Relaxed structures: amorphous B58Si25H9C8 at 1.777 g/cm³

A learned potential made each cell by melting and quenching, and DFT then relaxed it at 0 K.

A cell of the glass, at a fixed density (B62C8H10Si27), relaxed in r2SCAN+rVV10:
107
Lattice="11.277 0 0 0 11.277 0 0 0 11.277" pbc="T T T"
Si 11.235 7.738 -0.001
B 7.948 0.97 0.09
Si 10.131 9.867 0.08
B 6.113 0.434 0.232
B 9.253 4.88 0.193
C 6.485 1.97 0.298
B 1.048 1.838 0.453
C 1.691 5.385 0.473
B 7.356 10.466 0.6
B 7.607 4.474 0.772
B 7.596 2.713 1.114
B 10.107 6.182 1.118
H 0.207 1.095 1.223
Si 3.205 4.414 1.186
B 8.492 5.769 1.317
B 8.833 11.124 1.252
B 10.685 2.24 1.424
B 0.617 6.209 1.44
B 9.026 1.575 1.556
B 2.211 2.434 1.62
B 5.908 1.431 1.829
B 6.057 10.787 1.783
H 5.077 10.12 1.908
Si 4.04 2.121 2.309
B 8.909 6.942 2.382
B 7.658 10.326 2.378
B 7.403 5.85 2.549
B 7.679 1.945 2.743
C 0.05 2.965 2.735
C 1.421 3.102 2.841
B 8.59 0.486 2.92
B 1.205 6.832 2.98
B 6.736 0.499 3.137
Si 10.587 6.027 3.121
B 3.636 4.846 3.186
Si 8.63 8.724 3.242
H 1.151 7.995 3.288
Si 5.983 6.85 3.622
H 9.989 9.227 3.61
H 9.346 0.34 3.833
B 4.024 3.247 3.949
B 2.25 3.971 3.9
B 6.764 4.943 3.859
B 2.315 5.843 3.87
Si 10.26 3.876 3.991
Si 7.984 3.386 4.103
B 4.109 6.162 4.246
H 1.512 11.173 4.309
B 5.143 4.678 4.549
H 1.061 9.652 5.1
Si 5.8 0.884 5.196
Si 7.788 7.635 5.175
C 1.018 10.743 5.187
H 11.243 11.045 5.167
B 4.994 3.003 5.359
B 1.743 4.925 5.379
B 2.78 6.377 5.487
Si 2.898 3.18 5.813
B 4.395 5.853 5.947
Si 7.232 2.364 6.091
Si 11.151 4.444 6.114
B 4.816 4.246 6.521
B 2.991 5.03 6.684
Si 1.834 0.038 6.774
Si 9.606 6.513 6.792
B 3.22 6.968 6.929
Si 4.196 0.025 7.025
B 1.935 2.123 7.135
Si 6.646 8.14 7.122
B 5.04 6.897 7.189
B 0.446 3.145 7.644
B 0.661 1.411 7.931
B 5.328 4.523 8.146
Si 4.964 9.376 8.176
Si 7.9 2.617 8.331
C 2.525 5.101 8.254
Si 10.831 7.972 8.286
B 3.882 7.582 8.382
B 1.106 4.44 8.54
B 0.69 11.096 8.476
Si 3.481 1.736 8.624
B 4.994 6.142 8.782
B 2.366 6.636 8.832
Si 7.888 7.084 8.811
B 10.71 9.994 8.809
Si 10.239 2.719 9.047
B 3.873 4.762 9.121
B 6.51 3.769 9.255
B 4.66 3.232 9.355
B 6.51 5.609 9.385
B 0.646 6.78 9.509
H 5.478 9.778 9.517
C 9.401 10.333 9.546
Si 8.849 0.869 9.6
C 0.207 5.212 9.56
Si 1.665 0.893 9.946
B 3.754 6.802 9.976
Si 8.13 9.116 10.321
B 10.356 4.39 10.355
B 5.044 5.862 10.46
B 5.757 3.041 10.644
B 2.057 6.48 10.616
H 5.267 0.174 10.711
B 0.809 4.469 10.827
B 4.507 4.217 10.932
B 6.328 4.679 10.87
B 11.184 3.082 11.176

A cell of the glass, at a fixed density (B61C9H9Si26), relaxed in r2SCAN+rVV10:
105
Lattice="11.2083 0 0 0 11.2083 0 0 0 11.2083" pbc="T T T"
Si 7.882 2.037 0.204
B 9.049 3.716 0.35
B 4.874 4.777 0.442
B 0.315 1.133 0.536
Si 9.136 5.694 0.451
B 10.76 10.849 0.488
B 3.764 6.119 0.629
B 2.259 3.38 0.67
B 1.154 9.995 0.716
Si 5.68 2.695 0.807
Si 1.741 5.799 0.914
C 6.328 4.484 0.995
Si 9.348 8.34 1.054
B 9.111 10.478 1.065
B 3.349 4.498 1.382
B 1.602 1.834 1.474
Si 4.877 7.579 1.524
C 2.371 10.524 1.51
H 5.644 10.624 1.523
B 10.913 9.386 1.598
C 2.61 0.637 1.899
C 9.023 6.77 1.946
Si 8.458 0.766 2.313
Si 9.273 3.292 2.302
B 5.314 1.767 2.517
B 6.567 4.995 2.48
Si 3.554 9.362 2.493
B 5.463 0.002 2.558
C 0.94 6.199 2.653
H 2.382 8.198 2.772
B 3.855 0.848 2.883
B 7.769 6.298 2.86
B 5.999 6.636 2.943
Si 0.211 2.522 2.976
C 11.13 8.738 3.036
Si 10.491 6.92 3.136
B 6.73 0.979 3.253
B 1.289 7.774 3.346
Si 3.521 4.156 3.386
B 8.008 4.573 3.462
B 5.221 5.183 3.691
B 4.22 2.309 3.802
B 4.426 10.61 3.835
Si 1.265 4.711 3.851
B 5.992 2.466 4.006
C 6.504 4.025 4.02
Si 10.048 0.86 4.197
B 7.12 7.307 4.157
B 6.25 10.732 4.169
Si 10.173 9.685 4.359
B 8.377 6.08 4.526
H 1.549 7.717 4.527
B 3.663 0.822 4.649
B 5.551 6.615 4.657
Si 7.629 9.215 4.672
C 9.877 6.55 4.893
B 6.57 1.09 5.018
H 4.663 7.274 5.108
H 2.581 0.761 5.152
B 7.606 4.645 5.193
B 5.868 4.968 5.313
B 5.095 0.041 5.412
B 4.967 1.824 5.359
B 6.986 6.252 5.59
Si 10.888 5.116 5.726
Si 8.428 1.43 5.962
Si 9.93 8.095 6.118
H 5.191 4.477 6.151
H 4.775 2.426 6.367
Si 8.917 3.746 6.419
H 4.996 10.669 6.45
C 8.108 8.824 6.6
Si 7.205 7.254 7.256
B 0.226 5.768 7.62
B 8.496 9.909 7.606
B 8.747 0.383 7.665
B 10.796 7.398 7.866
B 8.447 4.819 8.095
H 2.156 7.698 8.224
B 9.88 5.912 8.497
B 1.195 7.074 8.553
B 8.231 6.372 8.743
B 1.382 5.36 8.762
B 9.306 10.619 8.826
Si 5.747 6.583 9.148
Si 2.991 4.432 9.226
B 9.595 7.475 9.183
B 11.044 4.889 9.328
Si 9.081 1.327 9.446
B 7.301 5.04 9.361
B 9.04 9.101 9.495
B 0.018 7.746 9.85
B 2.623 2.796 10.248
B 4.314 5.497 10.205
B 0.87 6.124 10.249
B 10.362 6.251 10.249
Si 10.539 3.095 10.257
B 7.493 6.29 10.414
B 9.423 10.511 10.523
B 1.227 2.344 11.002
B 8.189 9.357 11.028
B 7.475 4.566 11.092
Si 6.594 8.051 11.05
B 0.222 8.926 11.106
B 3.913 3.387 11.157

A cell of the glass, at a fixed density (B62C8H10Si27), relaxed in r2SCAN+rVV10:
107
Lattice="11.277 0 0 0 11.277 0 0 0 11.277" pbc="T T T"
B 0.427 2.222 0.096
B 7.453 7.726 0.249
Si 9.816 1.279 0.38
C 4.667 2.42 0.359
B 10.255 3.272 0.369
Si 9.285 8.863 0.405
H 4.798 1.343 0.501
C 2.898 4.493 0.49
B 8.968 6.73 0.506
C 0.463 6.549 0.568
B 3.273 3.017 0.727
B 6.779 4.944 0.794
B 3.983 5.344 1.05
B 7.579 3.332 1.115
B 5.712 3.301 1.224
C 5.347 4.769 1.498
Si 1.655 2.121 1.655
B 10.032 4.171 1.72
B 11.041 5.676 1.778
C 9.395 5.821 1.787
B 0.256 10.518 1.845
B 8.079 4.855 1.923
Si 6.491 7.737 2.046
B 10.258 0.427 2.072
B 9.904 9.917 2.102
Si 4.29 6.975 2.171
Si 0.935 7.477 2.16
H 1.316 3.578 2.39
B 6.338 5.637 2.463
B 0.254 4.223 2.615
H 2.582 10.09 2.556
B 8.421 3.439 2.73
B 0.753 0.775 2.904
Si 6.699 2.285 2.877
B 0.1 9.119 3.042
B 1.509 10.365 3.012
Si 6.604 11.103 2.953
B 10.111 3.31 3.299
B 0.642 5.725 3.408
B 9.116 6.135 3.401
B 2.114 6.482 3.421
B 10.366 1.561 3.48
Si 8.856 11.25 3.454
B 7.844 4.896 3.63
Si 8.184 7.857 3.691
B 9.561 9.271 3.677
C 3.548 6.561 3.844
C 6.331 5.109 4.065
B 11.168 4.401 4.281
B 6.525 3.643 4.364
B 1.528 0.046 4.481
B 9.448 4.753 4.451
B 10.543 6.059 4.45
B 1.141 9.624 4.556
B 0.304 1.203 4.699
H 2.61 0.36 4.874
B 10.792 9.151 4.884
B 5.758 6.222 4.97
C 4.229 6.348 4.998
H 1.977 8.906 5.019
B 9.922 0.795 5.067
Si 6.765 9.916 5.158
B 9.601 10.344 5.189
Si 0.411 3.016 5.526
B 0.112 10.818 5.575
Si 7.006 7.62 5.733
H 3.669 6.261 5.939
Si 10.675 7.449 5.873
Si 7.151 3.128 6.25
Si 9.002 4.928 6.41
Si 8.749 1.436 6.633
B 8.623 6.926 6.756
Si 8.252 10.427 6.77
Si 11.036 4.149 7.397
Si 0.408 10.723 7.59
Si 0.472 6.41 7.711
B 9.732 7.767 7.805
H 1.849 10.45 7.895
Si 7.425 4.213 8.248
B 8.764 9.203 8.325
B 8.106 7.473 8.433
B 9.415 1.592 8.516
B 10.539 9.185 8.51
B 11.059 1.05 8.742
B 10.617 2.971 8.887
B 7.529 6.028 9.15
B 10.838 7.396 9.162
H 1.975 2.239 9.282
B 8.683 3.002 9.282
B 0.844 2.169 9.658
H 5.518 7.476 9.741
B 9.799 0.312 9.794
B 9.511 9.898 9.765
B 6.687 7.313 9.931
Si 7.359 9.395 9.928
Si 7.874 1.219 9.972
Si 9.343 5.872 9.961
B 9.76 3.967 10.181
B 10.897 8.818 10.221
B 0.183 0.751 10.411
B 0.163 3.622 10.397
H 4.883 2.639 10.576
B 7.424 6.075 10.932
B 10.595 7.237 10.957
B 8.594 2.901 11.08
Si 1.335 5.082 11.163
Si 0.602 10.274 11.19

A cell of the glass, at a fixed density (B61C9H9Si26), relaxed in r2SCAN+rVV10:
105
Lattice="11.2083 0 0 0 11.2083 0 0 0 11.2083" pbc="T T T"
C 6.684 3.935 0.14
B 10.562 6.065 0.101
B 5.943 0.818 0.335
B 7.784 5.13 0.308
B 0.301 0.03 0.412
B 0.181 2.907 0.506
H 5.037 7.3 0.609
B 6.941 2.402 0.656
B 8.685 2.155 0.942
B 9.401 5.018 0.962
Si 7.417 10.175 0.985
B 0.882 1.421 1.089
B 9.896 3.376 1.342
C 8.12 5.971 1.591
Si 5.585 4.001 1.715
B 5.795 11.058 1.801
B 5.789 1.673 1.874
H 4.8 10.414 1.937
Si 9.822 6.763 2.103
Si 9.424 9.425 2.072
B 11.188 2.522 2.224
Si 10.867 0.225 2.438
B 9.492 1.891 2.385
B 7.455 2.394 2.427
B 1.501 2.05 2.62
B 4.431 2.548 2.607
B 7.277 5.582 2.843
B 3.021 1.753 3.144
B 7.102 3.891 3.192
Si 6.477 0.633 3.505
H 3.753 9.54 3.598
Si 8.699 1.222 4.072
Si 8.437 9.65 4.188
Si 6.227 6.509 4.276
B 3.396 0.706 4.544
Si 4.639 3.276 4.511
B 7.655 4.873 4.452
B 3.843 10.2 4.582
B 6.486 3.761 4.825
B 5.084 0.32 4.881
Si 4.18 5.519 4.963
Si 0.47 0.106 5.105
Si 6.746 8.557 5.409
H 0.89 2.581 5.452
B 2.45 10.699 5.524
B 5.263 9.973 5.594
B 4.216 1.792 5.768
C 7.699 4.039 5.823
Si 9.433 10.818 5.842
B 2.523 1.125 6.121
C 1.005 1.696 6.098
Si 8.534 2.284 6.169
B 3.621 9.525 6.202
H 3.291 8.392 6.378
B 5.975 0.244 6.624
H 10.38 3.667 6.842
H 9.308 6.32 6.849
B 7.718 0.554 6.884
Si 5.135 5.428 7.075
C 5.092 1.722 7.218
C 9.98 2.738 7.303
B 7.336 4.616 7.255
B 4.904 10.069 7.31
B 3.132 10.881 7.341
B 3.51 1.573 7.44
B 0.141 1.872 7.421
B 7.201 7.956 7.376
B 8.525 6.691 7.663
B 6.969 6.196 7.894
Si 5.819 3.249 7.991
B 5.646 7.156 7.969
B 4.848 0.402 8.088
H 9.748 8.722 8.082
B 5.686 8.857 8.218
B 9.14 3.346 8.541
B 8.745 8.174 8.452
C 7.541 3.69 8.595
Si 2.165 2.509 8.685
Si 8.181 11.134 8.743
B 0.751 1.247 9.02
B 7.38 9.237 9.122
B 4.974 4.698 9.205
Si 2.325 10.921 9.212
H 3.612 7.651 9.312
B 4.803 7.736 9.33
C 2.024 4.154 9.451
B 3.391 4.501 9.488
B 5.927 6.295 9.492
B 8.63 6.565 9.48
Si 10.52 11.158 9.525
C 9.875 3.876 9.771
B 6.531 4.064 9.799
B 5.654 9.178 9.925
Si 4.811 11.109 10.062
B 8.443 8.148 10.152
Si 0.416 4.448 10.421
B 9.214 5.192 10.415
Si 0.718 9.62 10.539
B 0.113 1.498 10.675
B 7.306 6.888 10.704
Si 7.953 0.824 10.844
B 5.682 7.558 10.846
B 9.888 2.719 10.884
B 7.021 8.696 10.908
Si 10.24 8.091 11.143

A cell of the glass, at a fixed density (B62C8H10Si27), relaxed in r2SCAN+rVV10:
107
Lattice="11.277 0 0 0 11.277 0 0 0 11.277" pbc="T T T"
B 8.171 2.676 0.071
Si 8.565 4.648 0.088
Si 4.733 7.878 0.293
B 7.657 1.125 0.546
B 3.507 2.31 0.641
B 2.092 10.382 0.676
B 3.365 0.432 0.837
C 5.04 3.041 0.964
B 0.428 11.036 1.021
B 1.789 2.924 1.149
C 5.009 4.686 1.061
Si 6.626 5.831 1.367
H 7.274 8.476 1.51
H 10.88 10.29 1.471
Si 5.203 11.043 1.494
B 0.651 1.422 1.622
Si 2.793 8.704 1.569
B 6.27 7.858 1.741
B 2.535 1.563 1.937
B 4.903 9.097 2.039
B 1.75 0.038 2.129
Si 8.215 1.8 2.353
B 5.28 2.553 2.5
B 5.189 4.952 2.744
Si 1.785 4.326 2.829
H 6.585 5.159 2.88
Si 10.512 1.83 3.045
B 5.557 0.86 3.206
C 3.929 8.975 3.386
B 2.368 8.346 3.486
Si 3.538 2.015 3.628
B 6.659 2.241 3.581
B 2.912 5.956 3.6
C 4.457 6.048 3.596
Si 5.304 7.69 3.644
B 5.39 3.53 3.848
Si 1.429 10.167 3.95
H 0.931 6.812 4.13
Si 0.199 3.553 4.334
C 1.993 7.034 4.3
C 4.55 0.681 4.555
H 7.316 8.655 4.607
Si 10.925 0.177 4.693
B 2.223 3.083 4.828
B 4.657 4.961 4.798
B 6.254 1.03 4.864
Si 4.118 10.167 4.905
C 6.411 8.24 5.074
B 6.337 2.79 5.234
B 3.224 4.325 5.635
H 6.752 7.347 5.623
B 2.19 6.993 5.884
B 2.364 10.005 5.893
B 5.663 9.353 6.047
B 1.411 2.11 6.185
Si 10.203 4.167 6.246
Si 4.827 1.717 6.271
B 2.996 2.725 6.397
Si 5.958 4.827 6.398
Si 6.714 11.034 6.447
B 0.187 0.948 6.475
Si 7.843 3.487 6.621
B 2.66 8.534 6.591
B 2.487 5.59 6.821
B 0.03 2.613 7.097
Si 1.918 0.099 7.232
Si 0.347 6.148 7.211
B 3.251 7.138 7.193
B 3.076 4.107 7.413
Si 4.526 8.65 7.614
B 1.682 3.05 7.886
B 0.083 4.104 8.019
B 1.669 4.844 8.193
B 7.317 0.435 8.291
Si 10.577 1.045 8.27
B 5.825 1.271 8.293
B 7.538 2.358 8.399
Si 4.765 4.331 8.448
B 4.095 6.803 8.603
B 8.736 1 8.996
B 2.143 0.46 9.297
B 5.855 2.838 9.259
B 1.903 2.178 9.376
B 5.956 11.197 9.521
B 8.877 2.599 9.723
C 4.264 5.74 9.687
B 0.569 1.119 9.773
Si 10.496 3.739 9.822
Si 4.541 9.643 9.836
B 5.059 1.399 9.875
B 7.286 3.354 10.014
H 7.405 4.637 9.971
H 0.471 9.852 9.995
Si 2.467 5.012 10.05
B 3.387 1.43 10.251
B 7.777 11.251 10.297
H 8.129 10.127 10.476
B 1.003 10.789 10.521
B 2.946 10.839 10.54
B 9.159 1.236 10.79
B 0.695 2.597 10.801
B 2.432 3.11 10.798
H 1.809 5.97 11.007
B 6.196 0.517 11.149
B 6.087 2.395 11.125
B 10.976 0.971 11.236
B 4.626 5.776 11.239

A cell of the glass, at a fixed density (B61C9H9Si26), relaxed in r2SCAN+rVV10:
105
Lattice="11.2083 0 0 0 11.2083 0 0 0 11.2083" pbc="T T T"
H 3.614 8.301 0.065
B 9.297 3.214 0.151
B 0.597 4.537 0.245
C 4.918 6.389 0.424
H 1.73 4.521 0.62
Si 6.374 5.401 0.59
B 2.506 7.959 0.706
B 8.449 9.244 0.679
B 9.002 4.852 0.845
Si 1.259 9.563 0.841
B 10.604 5.688 0.912
B 4.556 7.776 0.915
Si 8.625 1.582 1.118
Si 6.358 2.188 1.279
B 10.493 3.947 1.251
B 6.885 9.158 1.367
Si 1.949 0.612 1.528
Si 4.037 2.009 1.482
B 3.916 5.965 1.459
C 5.561 8.655 1.645
C 7.731 5.241 1.808
C 2.889 7.034 1.913
B 9.501 8.274 1.86
B 10.756 6.94 2.064
B 6.592 4.002 2.229
Si 4.445 4.247 2.337
B 11.124 8.75 2.271
B 8.156 9.027 2.491
B 6.437 8.43 2.838
B 9.504 1.5 3.029
Si 8.202 6.643 3.013
B 0.767 7.542 3.099
Si 10.574 3.328 3.185
C 2.228 7.012 3.159
B 9.665 9.519 3.227
Si 0.507 1.289 3.335
B 9.995 11.169 3.655
H 6.309 0.813 3.824
B 11.026 6.42 3.89
C 6.714 7.468 4.041
H 4.029 1.919 4.174
Si 6.456 3.416 4.164
B 2.497 6.17 4.43
Si 4.286 5.324 4.472
B 9.494 6.331 4.478
B 10.603 4.881 4.625
Si 10.608 8.326 4.608
C 6.278 1.476 4.695
B 6.117 6.221 4.666
H 7.442 7.924 4.733
B 9.442 1.178 4.832
B 10.957 0.434 5.035
B 4.866 2.057 5.041
B 0.953 5.63 4.994
B 7.545 1.756 5.388
B 4.945 3.78 5.685
Si 7.357 4.871 5.819
B 9.376 5.356 5.865
H 2.503 10.07 5.851
B 0.078 4.987 6.307
B 10.336 1.284 6.355
B 8.729 1.74 6.395
B 3.932 2.626 6.371
B 0.086 9.084 6.393
Si 2.018 6.518 6.494
B 0.124 10.855 6.537
B 1.66 9.971 6.691
B 3.953 4.337 6.832
B 5.785 4.516 7.056
B 1.373 8.328 7.324
H 8.957 9.876 7.366
C 2.806 5.142 7.522
Si 2.502 1.98 7.596
Si 10.103 6.21 7.565
B 1.446 0.206 7.711
B 10.096 9.819 7.723
Si 1.203 4.025 7.787
B 10.891 8.093 7.812
B 10.843 0.39 8.044
Si 9.665 2.078 8.061
B 1.945 9.884 8.574
Si 5.67 5.229 8.864
H 3.085 9.853 8.931
B 1.009 8.357 9.027
B 9.922 5.213 9.306
B 10.497 8.858 9.327
B 0.829 0.17 9.351
Si 3.321 5.324 9.365
B 10.418 10.6 9.458
B 9.812 3.443 9.627
B 0.193 4.258 9.643
Si 3.126 2.86 9.848
B 0.67 9.759 10.055
C 6.91 4.532 10.175
Si 1.714 6.955 10.241
H 5.157 1.048 10.325
B 8.553 4.524 10.325
B 6.06 3.322 10.385
B 0.019 5.843 10.463
Si 9.201 7.962 10.633
Si 1.231 1.634 10.729
B 4.952 2.173 10.716
B 9.461 6.019 10.775
B 11.014 3.053 10.926
Si 9.244 10.892 11.132
